Relaxed point defects in CaSi2B2O8 (Pnma)

Each is one defect in a periodic cell, named by the atoms that it adds and removes. Nearby atoms may have rearranged, and its site needn't be the most stable one. Unless it was free, the lattice is the bulk crystal's, which may come from another functional.

One interstitial Fe atom (B16Ca8FeO64Si16, charge +2, atomic moments summing to 3.9 μB), loosely relaxed in r2SCAN:
105
Lattice="-8.0381 -7.7341 0 8.0381 -7.7341 0 0 -7.7341 8.7725" pbc="T T T"
O -1.61 -5.8 0.472
O -1.467 -13.535 0.633
O 2.461 -11.598 0.604
O -5.576 -7.737 0.603
O 2.565 -7.64 0.604
Fe 3.51 -5.805 0.598
O 2.55 -3.949 0.606
Ca 0.957 -13.535 0.679
B -2.024 -12.201 0.694
B -2.134 -7.133 0.675
B 6.019 -7.138 0.696
Ca 0.593 -5.793 0.715
B -2.135 -4.469 0.676
O -1.046 -11.266 1.214
O 7.003 -8.07 1.211
O -0.986 -7.992 1.159
O -0.986 -3.61 1.161
O 4.128 -9.698 1.422
O -3.91 -9.638 1.424
O -3.256 -12.235 1.62
O 4.799 -7.109 1.627
O 4.828 -12.215 1.652
Si 3.578 -11.207 1.704
Si -4.459 -8.128 1.704
O -3.209 -7.12 1.651
Si -4.445 -11.095 1.753
Si 3.603 -8.239 1.755
Si -0.426 -15.898 2.724
Si -0.43 -11.173 2.723
Si -0.427 -8.161 2.682
O 0.822 -7.135 2.749
Si -0.429 -3.44 2.684
O 0.804 -14.856 2.769
O 0.801 -12.213 2.768
O 0.819 -4.469 2.754
O 0.109 -17.406 2.937
O 0.107 -9.665 2.935
O 2.994 -11.272 3.215
O -5.052 -11.219 3.231
O -5.042 -8.062 3.215
O 2.991 -8.114 3.23
O 2.604 -5.8 3.642
B 1.936 -14.85 3.698
Ca 4.947 -13.535 3.69
B -6.092 -12.227 3.679
B 1.934 -12.218 3.697
B 1.947 -7.108 3.677
O -1.567 -15.503 3.807
O 2.541 -13.533 3.782
O -1.571 -11.569 3.806
O 6.474 -11.57 3.763
O -1.561 -7.765 3.762
Ca -3.021 -13.536 3.856
O -2.56 -17.411 5.015
O 1.544 -15.443 5.002
O -6.466 -11.723 5.005
O 1.542 -11.624 5
O -2.56 -9.658 5.013
O 1.573 -7.612 5.003
B -1.958 -16.097 5.117
B -1.961 -10.972 5.116
B 6.107 -10.981 5.061
Ca -4.97 -9.673 5.069
Ca 3.067 -9.662 5.07
B -1.928 -8.354 5.06
O 5.051 -15.116 5.545
O 5.047 -11.953 5.545
O -3.025 -15.157 5.592
O -3.029 -11.911 5.592
O -0.136 -13.535 5.834
O -0.164 -5.8 5.916
O -0.806 -18.715 5.984
O -0.821 -16.074 6.045
O -0.824 -10.996 6.043
O -0.804 -8.355 5.983
Si 0.414 -19.77 6.095
Si 0.415 -15.034 6.086
Si 0.412 -12.034 6.084
Si 0.415 -7.298 6.094
Si 4.499 -15.083 7.044
Si 4.494 -11.989 7.043
O 3.159 -18.716 7.14
O -4.877 -16.086 7.139
O 3.217 -16.05 7.141
Si -3.63 -15.055 7.1
Si -3.631 -12.013 7.1
O 3.214 -11.02 7.141
O -4.129 -13.535 7.361
O 3.963 -13.537 7.394
O 0.956 -19.584 7.622
O -7.079 -15.214 7.62
O 1.033 -15.112 7.604
O 1.028 -11.953 7.603
B 2.081 -16.055 8.049
B 2.063 -18.7 8.097
Ca -0.899 -17.39 8.096
B -5.975 -16.101 8.095
B 2.078 -11.012 8.051
Ca -0.898 -9.681 8.095
O -2.449 -19.362 8.176
O -2.536 -15.53 8.199
O 5.594 -15.446 8.177
O -2.537 -11.54 8.2
O 1.514 -17.349 8.256
O 1.511 -9.716 8.25

One interstitial Fe atom (B16Ca8FeO64Si16, charge +4, atomic moments summing to 3.9 μB), loosely relaxed in r2SCAN:
105
Lattice="-8.0381 -7.7341 0 8.0381 -7.7341 0 0 -7.7341 8.7725" pbc="T T T"
O -1.643 -5.8 0.463
O -1.453 -13.534 0.58
O 2.445 -11.585 0.61
O -5.594 -7.749 0.611
O 2.596 -7.481 0.638
Fe 3.607 -5.8 0.621
O 2.596 -4.121 0.638
Ca 0.978 -13.534 0.661
B -1.964 -12.19 0.658
B -2.153 -7.145 0.675
B 6.075 -7.144 0.659
Ca 0.564 -5.8 0.721
B -2.154 -4.456 0.675
O -1.023 -11.265 1.206
O 7.016 -8.069 1.207
O -0.984 -7.969 1.156
O -0.984 -3.632 1.156
O -3.951 -9.669 1.388
O 4.089 -9.666 1.388
O -3.227 -12.262 1.618
O 4.816 -12.191 1.646
O -3.222 -7.145 1.646
O 4.812 -7.073 1.619
Si 3.564 -11.18 1.704
Si -4.475 -8.155 1.704
Si -4.438 -11.124 1.774
Si 3.601 -8.211 1.774
Si -0.424 -15.9 2.723
Si -0.424 -11.169 2.722
Si -0.431 -8.166 2.681
Si -0.431 -3.436 2.682
O 0.802 -14.853 2.783
O 0.802 -12.216 2.783
O 0.814 -7.134 2.758
O 0.814 -4.467 2.758
O 0.111 -17.406 2.934
O 0.112 -9.664 2.933
O 2.992 -11.273 3.221
O -5.056 -11.222 3.241
O -5.046 -8.062 3.221
O 2.982 -8.113 3.241
O 2.615 -5.801 3.606
B 1.934 -14.86 3.701
Ca 4.959 -13.535 3.694
B -6.094 -12.236 3.683
B 1.934 -12.209 3.701
B 1.944 -7.1 3.683
O -1.579 -15.51 3.797
O 2.538 -13.535 3.815
O -1.579 -11.558 3.797
O 6.465 -11.571 3.753
O -1.574 -7.765 3.753
Ca -3.012 -13.535 3.904
O 1.542 -15.434 5.007
O -6.453 -11.761 5.018
O 1.543 -11.635 5.007
O 5.478 -9.685 4.989
O -2.561 -9.65 4.988
O 1.585 -7.575 5.018
B -1.97 -16.1 5.107
B -1.97 -10.969 5.107
B 6.116 -10.989 5.051
Ca -4.976 -9.686 5.061
Ca 3.065 -9.648 5.061
B -1.921 -8.346 5.051
O -3.044 -15.18 5.587
O 5.049 -15.114 5.553
O 5.048 -11.955 5.552
O -3.043 -11.89 5.587
O -0.172 -13.534 5.824
O -0.801 -18.708 5.962
O -0.83 -16.076 6.032
O -0.829 -10.993 6.032
O -0.8 -8.361 5.962
O -0.174 -5.8 5.977
Si 0.413 -19.769 6.106
Si 0.393 -15.023 6.074
Si 0.393 -12.046 6.074
Si 0.413 -7.3 6.106
Si -3.647 -15.059 7.095
Si 4.518 -15.094 7.054
Si -3.648 -12.011 7.095
Si 4.517 -11.974 7.054
O 3.155 -18.696 7.155
O -4.883 -16.107 7.156
O 3.217 -16.031 7.153
O 3.217 -11.038 7.153
O -4.144 -13.535 7.343
O 4.023 -13.535 7.478
O 0.94 -19.522 7.632
O -7.098 -15.281 7.632
O 1.014 -15.108 7.59
O 1.013 -11.96 7.59
B 2.053 -16.043 7.98
B 2.052 -11.025 7.98
B 2.062 -18.678 8.115
Ca -0.89 -17.383 8.091
B -5.976 -16.126 8.116
Ca -0.89 -9.686 8.092
O -2.43 -19.327 8.178
O -2.535 -15.524 8.187
O 5.609 -15.476 8.179
O -2.536 -11.545 8.187
O 1.537 -17.303 8.303
O 1.536 -9.766 8.304

One interstitial Fe atom (B16Ca8FeO64Si16, atomic moments summing to 2.3 μB), loosely relaxed in r2SCAN:
105
Lattice="-8.0381 -7.7341 0 8.0381 -7.7341 0 0 -7.7341 8.7725" pbc="T T T"
O -1.414 -13.534 0.618
O 2.469 -11.557 0.606
O -5.569 -7.778 0.606
O 2.448 -7.807 0.579
O -1.536 -5.801 0.617
O 2.447 -3.793 0.579
Ca 0.98 -13.534 0.688
B -2.006 -12.203 0.67
B -2.093 -7.129 0.718
B 6.032 -7.131 0.669
Fe 3.53 -5.8 0.663
B -2.093 -4.473 0.718
Ca 0.848 -5.801 0.767
O -0.983 -11.254 1.156
O 7.055 -8.081 1.156
O -0.995 -8.036 1.199
O -0.995 -3.565 1.198
O -3.936 -9.715 1.491
O 4.103 -9.619 1.491
O -3.154 -12.192 1.605
O 4.82 -12.178 1.649
O -3.218 -7.157 1.649
O 4.884 -7.142 1.605
Si -4.483 -11.233 1.737
Si 3.586 -11.133 1.704
Si -4.453 -8.201 1.704
Si 3.556 -8.102 1.737
Si -0.431 -15.893 2.691
Si -0.431 -11.176 2.691
Si -0.415 -8.164 2.716
Si -0.415 -3.437 2.716
O 0.806 -14.857 2.757
O 0.806 -12.211 2.758
O 0.82 -7.13 2.805
O 0.82 -4.471 2.805
O 0.11 -17.394 2.955
O 0.11 -9.676 2.957
O 2.989 -11.259 3.21
O -5.05 -8.076 3.21
O -5.006 -11.322 3.274
O 3.032 -8.014 3.274
B 1.941 -14.853 3.681
Ca -3.189 -13.535 3.746
O 2.553 -13.534 3.738
Ca 4.946 -13.535 3.696
B 1.942 -12.216 3.681
O -1.576 -15.494 3.767
B -6.115 -12.222 3.765
O -1.576 -11.577 3.768
O 6.484 -11.57 3.793
O -1.554 -7.765 3.794
B 1.923 -7.114 3.765
O -5.578 -13.535 4.023
O -2.56 -17.394 5.003
O 1.555 -15.422 4.99
O 1.555 -11.647 4.99
O -6.535 -11.541 5.014
O -2.56 -9.675 5.003
O 1.502 -7.795 5.014
B -1.955 -16.077 5.079
B -1.955 -10.993 5.08
B 6.08 -10.979 5.088
Ca -4.963 -9.666 5.065
Ca 3.075 -9.668 5.064
B -1.958 -8.356 5.088
O 5.009 -15.149 5.547
O 5.009 -11.92 5.546
O -3.004 -15.129 5.579
O -3.005 -11.94 5.579
O -0.131 -13.535 5.833
O -0.105 -5.8 5.807
O -0.848 -18.732 6.04
O -0.817 -16.078 5.995
O -0.817 -10.992 5.995
O -0.848 -8.338 6.041
Si 0.401 -19.757 6.098
Si 0.416 -15.036 6.073
Si 0.416 -12.033 6.073
Si 0.401 -7.312 6.098
O -4.841 -16.061 7.14
O 3.209 -16.089 7.137
Si 4.445 -15.056 7.061
Si -3.59 -15.041 7.093
Si -3.591 -12.027 7.093
Si 4.445 -12.013 7.061
O -4.842 -11.008 7.14
O 3.209 -10.98 7.137
O 3.876 -13.534 7.259
O -4.107 -13.534 7.375
O 1.004 -19.684 7.607
O 1.002 -15.162 7.581
O -7.033 -15.119 7.606
O 1.003 -11.907 7.581
B 2.057 -16.108 8.041
B 2.058 -10.961 8.041
O -2.435 -19.391 8.138
B 2.066 -18.734 8.067
Ca -0.92 -17.369 8.088
O 1.456 -17.419 8.12
B -5.972 -16.069 8.067
O 5.603 -15.41 8.137
Ca -0.921 -9.701 8.088
O 1.456 -9.65 8.12
O -2.473 -15.473 8.188
O -2.474 -11.597 8.189

One interstitial Fe atom (B16Ca8FeO64Si16, charge -2, atomic moments summing to 2.2 μB), loosely relaxed in r2SCAN:
105
Lattice="-8.0381 -7.7341 0 8.0381 -7.7341 0 0 -7.7341 8.7725" pbc="T T T"
Fe 3.645 -5.935 0.439
O -1.363 -13.479 0.587
B -2.003 -12.19 0.645
O 2.432 -11.478 0.553
O -5.599 -7.789 0.638
O 2.543 -3.788 0.563
Ca 0.969 -13.558 0.695
B 6.096 -7.132 0.741
O -1.529 -5.743 0.675
B -2.108 -4.408 0.731
O 1.911 -8.473 0.776
B -2.105 -7.061 0.753
Ca 0.93 -6.019 0.771
O -1.02 -11.19 1.155
O 7.254 -8.008 1.161
O -1.017 -3.481 1.192
O -1.072 -7.994 1.279
O 4.117 -9.48 1.406
O -3.887 -9.645 1.515
Si 3.388 -7.873 1.469
O -3.175 -12.192 1.556
O 4.784 -12.07 1.624
Si 3.565 -10.964 1.627
O -3.271 -7.061 1.631
Si -4.427 -11.163 1.724
Si -4.46 -8.146 1.732
O 5.099 -7.168 1.742
Si -0.363 -15.871 2.718
O 0.798 -12.165 2.733
Si -0.461 -11.149 2.691
O 0.869 -4.448 2.707
Si -0.372 -3.418 2.681
O 0.858 -14.817 2.828
Si -0.518 -8.131 2.81
O 0.707 -7.089 2.916
O 0.163 -17.383 2.976
O 0 -9.644 3.042
O 2.957 -11.167 3.145
O -4.974 -11.317 3.241
O 3.005 -7.939 3.177
O -5.006 -8.018 3.256
Ca -3.251 -13.647 3.63
B 1.951 -12.14 3.644
B 1.98 -14.79 3.733
O 2.577 -13.462 3.742
B -6.105 -12.201 3.721
B 1.929 -7.114 3.739
O -1.481 -15.472 3.815
Ca 4.928 -13.536 3.757
O -1.59 -11.608 3.756
O 6.563 -11.587 3.785
O -1.705 -7.756 3.87
O -5.601 -13.51 4.008
O -6.568 -11.514 4.947
Ca 3.142 -9.587 4.943
O -2.494 -17.396 4.961
O 1.61 -15.366 5.049
O 1.566 -11.597 4.964
O 1.562 -7.804 5.03
B -1.906 -16.078 5.075
B -1.949 -11.047 5.083
B 6.136 -10.981 5.062
O -2.579 -9.739 5.056
Ca -4.946 -9.579 5.19
B -2.064 -8.375 5.223
O 5.033 -11.879 5.485
O -3.004 -15.172 5.58
O -2.949 -12.037 5.572
O -0.104 -5.841 5.727
O 4.9 -15.289 5.787
O -0.079 -13.531 5.86
Si 0.417 -19.805 6.049
O -0.8 -16.082 6.011
O -0.796 -11.017 5.991
O -0.833 -8.367 6.032
O -0.827 -18.766 6.055
Si 0.435 -15.042 6.116
Si 0.461 -12.021 6.074
Si 0.411 -7.341 6.077
Si 4.453 -11.98 6.995
Si -3.57 -15.05 7.099
O 3.861 -13.463 7.105
Si -3.556 -12.06 7.072
O -4.826 -11.08 7.076
O 3.234 -10.922 7.093
O -4.815 -16.065 7.184
O 3.102 -16.199 7.29
Si 4.308 -15.083 7.435
O -4.088 -13.553 7.39
O 1.089 -19.902 7.528
O 0.91 -15.239 7.645
O -7.022 -15.139 7.59
O 1.063 -11.913 7.576
O 1.292 -17.608 7.766
B 2.034 -18.833 7.958
B 2.103 -10.96 8.032
O -2.45 -19.361 8.109
Ca -0.959 -17.335 8.101
B 1.886 -16.318 8.13
B -5.969 -16.079 8.075
Ca -0.924 -9.652 8.101
O 1.474 -9.661 8.142
O -2.44 -15.421 8.203
O 5.754 -15.448 8.192
O -2.451 -11.594 8.163

One interstitial Fe atom (B16Ca8FeO64Si16, charge -4), loosely relaxed in r2SCAN:
105
Lattice="-8.0381 -7.7341 0 8.0381 -7.7341 0 0 -7.7341 8.7725" pbc="T T T"
O 2.374 -11.561 0.643
O -5.722 -7.845 0.63
O 2.373 -7.78 0.645
O 2.315 -3.765 0.629
Ca 1.003 -13.546 0.712
B -1.933 -12.358 0.691
B -1.931 -6.982 0.689
Ca 1.002 -5.795 0.711
B 5.98 -7.162 0.81
B -2.06 -4.443 0.81
O -1.33 -13.663 0.997
O -1.33 -5.676 0.995
O -0.978 -11.284 1.186
O -0.975 -8.055 1.185
O 6.907 -8.231 1.263
O -1.134 -3.374 1.264
Si -4.224 -10.975 1.359
O 4.074 -9.671 1.398
Si -4.219 -8.367 1.354
O -3.161 -12.258 1.47
O -3.159 -7.083 1.467
O 4.76 -12.182 1.655
Si 3.52 -11.159 1.709
Si 3.521 -8.182 1.709
O 4.761 -7.16 1.653
O -3.678 -9.669 2.333
O 0.772 -14.869 2.731
Si -0.486 -11.165 2.718
Si -0.485 -8.175 2.717
O 0.77 -4.472 2.73
Si -0.474 -15.893 2.756
O 0.749 -12.196 2.809
O 0.751 -7.144 2.809
Si -0.476 -3.447 2.756
O -4.965 -11.497 3.04
O 0.059 -9.67 2.994
O -4.96 -7.838 3.043
O 0.03 -17.405 3.104
O 2.93 -11.209 3.218
O 2.933 -8.13 3.219
B 1.983 -14.832 3.585
Ca 4.823 -13.678 3.606
Ca -3.212 -13.402 3.609
B -6.057 -12.241 3.583
B 1.877 -12.165 3.726
B 1.879 -7.174 3.726
O -1.581 -15.35 3.818
O 2.478 -13.462 3.801
O 6.455 -11.725 3.819
O -1.638 -11.534 3.8
O -1.638 -7.807 3.799
O 2.48 -5.876 3.796
Ca -4.848 -9.669 4.476
O 5.59 -9.67 4.759
O 1.597 -15.484 4.914
O -6.442 -11.591 4.913
O 1.478 -11.565 5.007
O 1.481 -7.772 5.008
B -1.969 -16.074 5.081
B -2.011 -11.009 5.148
B 6.068 -11.001 5.081
O -2.605 -9.67 5.143
Ca 3.226 -9.671 5.118
B -2.009 -8.332 5.147
O 5.028 -15.056 5.615
O -3.012 -12.019 5.615
O -3.072 -15.317 5.674
O -0.063 -13.57 5.739
O 4.964 -11.756 5.674
O -0.064 -5.771 5.74
Si 0.462 -19.723 6.016
O -0.783 -18.702 5.957
O -0.782 -16.108 5.956
Si 0.463 -15.086 6.016
O -0.864 -11.022 6.035
O -0.861 -8.32 6.034
Si 0.377 -12.058 6.085
Si 0.379 -7.282 6.085
O -5.089 -16.087 7.094
Si 4.443 -14.841 7.141
Si -3.596 -12.232 7.141
O 2.948 -10.988 7.095
O 3.293 -15.983 7.237
O -4.748 -11.092 7.234
Si -3.467 -15.331 7.338
Si 4.57 -11.744 7.338
O -4.15 -13.723 7.401
O 3.886 -13.352 7.401
O 1.059 -19.682 7.53
O 1.061 -15.127 7.529
O -7.182 -15.083 7.637
O 0.854 -11.992 7.636
O -1.996 -19.915 8.045
B 2.094 -18.733 8.033
B 2.095 -16.076 8.034
O -1.994 -14.894 8.043
Fe -4.095 -17.404 8.147
Ca -1.165 -17.405 8.089
O 1.516 -17.404 8.067
B -6.163 -16.075 8.1
B 1.874 -11.002 8.1
Ca -1.11 -9.67 8.095
O 1.206 -9.671 8.134
O 5.627 -15.272 8.2
O -2.415 -11.8 8.201

One interstitial Fe atom (B16Ca8FeO64Si16, charge -3, atomic moments summing to 1.3 μB), loosely relaxed in r2SCAN:
105
Lattice="-8.0381 -7.7341 0 8.0381 -7.7341 0 0 -7.7341 8.7725" pbc="T T T"
O 2.377 -11.562 0.631
O -5.716 -7.837 0.633
O 2.377 -7.778 0.632
O 2.322 -3.77 0.633
Ca 0.984 -13.539 0.711
B -1.954 -12.353 0.699
B -1.953 -6.988 0.699
Ca 0.984 -5.802 0.71
B 5.975 -7.162 0.809
B -2.064 -4.444 0.809
O -1.347 -13.654 0.996
O -1.347 -5.686 0.995
O -0.995 -11.282 1.18
O -0.994 -8.058 1.18
O 6.912 -8.225 1.256
O -1.126 -3.381 1.256
O 4.073 -9.67 1.39
O -3.187 -12.251 1.472
Si -4.284 -11 1.459
Si -4.283 -8.34 1.458
O -3.186 -7.089 1.472
O 4.76 -12.182 1.651
Si 3.522 -11.159 1.699
Si 3.522 -8.181 1.7
O 4.76 -7.158 1.651
O -3.673 -9.671 2.332
O 0.767 -14.865 2.738
Si -0.493 -11.166 2.713
Si -0.492 -8.175 2.713
O 0.767 -4.476 2.737
Si -0.476 -3.443 2.75
Si -0.475 -15.898 2.75
O 0.748 -12.192 2.804
O 0.748 -7.149 2.804
O 0.051 -9.671 2.99
O 0.035 -17.405 3.104
O -4.981 -11.473 3.052
O -4.979 -7.867 3.052
O 2.931 -11.209 3.209
O 2.932 -8.131 3.21
B 1.969 -14.826 3.592
Ca 4.848 -13.635 3.626
Ca -3.19 -13.44 3.626
B -6.07 -12.248 3.592
B 1.881 -12.166 3.715
B 1.881 -7.174 3.715
O -1.59 -15.37 3.813
O 2.485 -13.466 3.78
O 6.447 -11.704 3.813
O -1.641 -11.543 3.796
O -1.64 -7.798 3.796
O 2.485 -5.874 3.779
Ca -4.861 -9.67 4.585
O 5.566 -9.67 4.802
O 1.603 -15.47 4.919
O -6.436 -11.606 4.919
O 1.499 -11.572 5.007
O 1.499 -7.768 5.007
B -1.969 -16.075 5.083
B -2.002 -11.007 5.14
B 6.069 -10.999 5.083
O -2.596 -9.67 5.136
Ca 3.171 -9.67 5.084
B -2.002 -8.333 5.14
O 5.023 -15.069 5.61
O -3.016 -12.005 5.61
O -3.069 -15.293 5.661
O -0.068 -13.56 5.739
O 4.968 -11.782 5.661
O -0.069 -5.781 5.74
Si 0.46 -19.738 6.013
O -0.781 -18.707 5.955
O -0.78 -16.102 5.955
Si 0.461 -15.072 6.013
O -0.855 -11.021 6.029
O -0.855 -8.32 6.029
Si 0.388 -12.052 6.084
Si 0.388 -7.288 6.084
O -5.047 -16.079 7.109
Si 4.441 -14.881 7.135
Si -3.597 -12.193 7.135
O 2.991 -10.996 7.109
O 3.279 -16.007 7.22
O -4.76 -11.067 7.219
Si -3.477 -15.249 7.299
Si 4.561 -11.825 7.298
O -4.165 -13.685 7.383
O 3.872 -13.389 7.383
O 1.045 -19.671 7.531
O 1.046 -15.137 7.531
O -7.156 -15.086 7.631
O 0.882 -11.988 7.631
O -2.023 -19.916 8.049
B 2.092 -18.733 8.033
B 2.092 -16.076 8.033
O -2.022 -14.893 8.049
Ca -0.99 -17.405 8.062
O 1.502 -17.404 8.078
B -6.145 -16.077 8.101
B 1.893 -10.998 8.101
Ca -1.087 -9.67 8.093
O 1.236 -9.67 8.126
Fe -3.971 -17.404 8.15
O 5.623 -15.283 8.199
O -2.416 -11.79 8.2

One interstitial Fe atom (B16Ca8FeO64Si16, charge -1, atomic moments summing to 2.8 μB), loosely relaxed in r2SCAN:
105
Lattice="-8.0381 -7.7341 0 8.0381 -7.7341 0 0 -7.7341 8.7725" pbc="T T T"
O -5.61 -7.886 0.545
O -1.378 -13.597 0.61
O 2.424 -11.483 0.631
O 2.507 -7.926 0.596
O -1.564 -5.852 0.623
Fe 3.601 -5.681 0.62
Ca 0.974 -13.513 0.697
B -2.122 -7.193 0.715
B 6.04 -7.161 0.663
Ca 0.772 -5.642 0.742
B -2.126 -4.529 0.732
B -1.972 -12.233 0.76
O 1.929 -3.046 0.761
O -0.848 -11.325 1.173
O -1.012 -8.095 1.187
O 7.021 -8.144 1.177
O -1.067 -3.617 1.259
O -3.885 -9.828 1.431
Si -4.684 -11.348 1.513
O 4.234 -9.717 1.545
O 4.755 -12.285 1.62
Si -4.475 -8.348 1.633
O -3.257 -7.252 1.615
O 4.84 -7.157 1.56
O -3.003 -12.214 1.732
Si 3.579 -11.186 1.728
Si 3.619 -8.241 1.732
Si -0.44 -15.927 2.704
O 0.804 -14.896 2.743
Si -0.373 -11.189 2.718
Si -0.385 -8.181 2.683
O 0.858 -7.15 2.711
O 0.843 -12.246 2.827
Si -0.498 -3.467 2.777
O 0.719 -4.521 2.879
O 0.035 -17.432 3.031
O 0.163 -9.679 2.96
O -5.063 -11.347 3.177
O 3.02 -11.305 3.249
O -5.074 -8.152 3.152
O 3.049 -8.053 3.241
B 1.957 -14.914 3.652
O 2.579 -13.593 3.744
Ca 4.934 -13.556 3.708
Ca -3.136 -13.445 3.718
B 1.978 -12.267 3.728
B -6.107 -12.221 3.716
B 1.941 -7.129 3.7
O -1.576 -15.477 3.768
O -1.503 -11.564 3.812
O 6.36 -11.569 3.844
O -1.5 -7.759 3.782
O -5.535 -13.554 3.894
O 1.575 -15.456 4.978
O -6.478 -11.575 5.021
Ca -4.928 -9.726 4.973
O -2.517 -9.657 5.006
O 1.492 -7.774 4.953
O -2.574 -17.344 5.068
B -1.935 -16.037 5.097
O 1.614 -11.697 5.053
B -1.914 -10.973 5.089
B -1.913 -8.341 5.077
B 6.011 -10.961 5.171
Ca 3.06 -9.723 5.169
O 5.043 -15.133 5.517
O -2.934 -15.041 5.58
O -2.994 -11.903 5.585
O 4.93 -11.831 5.706
O -0.125 -5.767 5.732
O -0.092 -13.533 5.864
O -0.837 -18.719 6.034
O -0.78 -16.061 6.006
O -0.794 -10.982 6.017
O -0.821 -8.304 6.044
Si 0.41 -19.744 6.076
Si 0.465 -15.038 6.084
Si 0.437 -12.026 6.119
Si 0.415 -7.261 6.051
Si 4.483 -15.077 7.033
O 3.242 -16.101 7.11
O -4.817 -15.994 7.065
Si -3.551 -15.011 7.075
Si -3.576 -12.012 7.098
O -4.825 -11.002 7.159
O 3.929 -13.572 7.298
Si 4.386 -11.979 7.278
O 3.156 -10.93 7.321
O -4.076 -13.516 7.394
O -6.954 -14.918 7.532
O 1.018 -19.686 7.588
O 1.073 -15.109 7.594
O 0.943 -11.856 7.649
O 1.321 -9.487 7.693
B -5.998 -15.984 7.939
B 2.055 -18.715 8.046
O 1.437 -17.406 8.035
B 2.089 -16.108 8.027
Ca -0.945 -17.428 8.103
O 5.613 -15.464 8.131
B 1.899 -10.757 8.118
Ca -0.954 -9.726 8.099
O -2.352 -19.387 8.206
O -2.462 -15.505 8.166
O -2.461 -11.614 8.203

One interstitial Fe atom (B16Ca8FeO64Si16, charge +1, atomic moments summing to 2.9 μB), loosely relaxed in r2SCAN:
105
Lattice="-8.0381 -7.7341 0 8.0381 -7.7341 0 0 -7.7341 8.7725" pbc="T T T"
O -1.58 -5.8 0.522
O -1.464 -13.534 0.639
O 2.462 -11.59 0.601
O -5.577 -7.745 0.601
O 2.495 -7.744 0.615
Fe 3.423 -5.801 0.606
O 2.495 -3.858 0.615
Ca 0.947 -13.534 0.684
B -2.034 -12.199 0.698
B -2.123 -7.129 0.692
B 6.004 -7.135 0.698
Ca 0.663 -5.801 0.696
B -2.123 -4.472 0.692
O -1.017 -11.262 1.195
O 7.022 -8.073 1.196
O -0.995 -8.006 1.176
O -0.995 -3.594 1.175
O 4.136 -9.696 1.442
O -3.902 -9.638 1.441
O -3.219 -12.196 1.618
O 4.82 -7.139 1.619
O 4.824 -12.212 1.654
Si 3.576 -11.194 1.706
Si -4.444 -11.113 1.734
Si 3.595 -8.221 1.735
Si -4.462 -8.141 1.706
O -3.214 -7.123 1.654
Si -0.426 -15.898 2.713
Si -0.426 -11.171 2.712
Si -0.425 -8.163 2.695
Si -0.426 -3.439 2.695
O 0.805 -14.857 2.768
O 0.805 -12.212 2.767
O 0.819 -7.13 2.761
O 0.819 -4.471 2.76
O 0.111 -17.404 2.949
O 0.111 -9.665 2.948
O -5.03 -11.26 3.229
O 2.994 -11.271 3.219
O -5.044 -8.063 3.219
O 3.009 -8.075 3.23
B 1.937 -14.85 3.696
Ca 4.942 -13.535 3.718
B -6.097 -12.222 3.695
B 1.937 -12.219 3.696
B 1.942 -7.113 3.696
O 2.567 -5.8 3.747
O -1.564 -15.491 3.795
Ca -3.059 -13.535 3.798
O 2.546 -13.534 3.778
O -1.564 -11.579 3.794
O 6.481 -11.571 3.778
O -1.558 -7.765 3.778
O -2.554 -17.397 5.006
O 1.55 -15.44 5
O -6.484 -11.652 4.999
O 1.55 -11.628 5
O -2.554 -9.672 5.006
O 1.554 -7.682 4.999
B -1.95 -16.084 5.103
B -1.95 -10.986 5.103
B 6.102 -10.975 5.076
Ca -4.959 -9.666 5.07
Ca 3.079 -9.668 5.071
B -1.937 -8.361 5.076
O 5.034 -15.148 5.549
O 5.034 -11.921 5.549
O -3.015 -15.143 5.585
O -3.015 -11.926 5.585
O -0.123 -13.534 5.84
O -0.136 -5.8 5.855
O -0.811 -18.715 6.006
O -0.818 -16.071 6.032
O -0.819 -10.997 6.031
O -0.811 -8.353 6.006
Si 0.414 -19.765 6.088
Si 0.421 -15.036 6.088
Si 0.421 -12.032 6.088
Si 0.414 -7.304 6.088
O -4.863 -16.075 7.135
Si 4.474 -15.066 7.058
Si -3.615 -15.049 7.095
Si -3.615 -12.021 7.095
Si 4.474 -12.005 7.057
O -4.863 -10.994 7.134
O 3.215 -16.068 7.154
O 3.215 -11.002 7.155
O 3.948 -13.535 7.326
O -4.122 -13.535 7.364
O 0.979 -19.635 7.61
O -7.06 -15.167 7.61
O 1.016 -15.143 7.604
O 1.016 -11.926 7.604
B 2.064 -18.719 8.08
Ca -0.912 -17.39 8.097
B -5.975 -16.084 8.08
B 2.073 -16.084 8.065
B 2.073 -10.985 8.065
Ca -0.912 -9.679 8.097
O -2.44 -19.368 8.165
O 1.481 -17.389 8.199
O -2.513 -15.507 8.195
O 5.599 -15.435 8.166
O -2.515 -11.562 8.196
O 1.481 -9.68 8.199
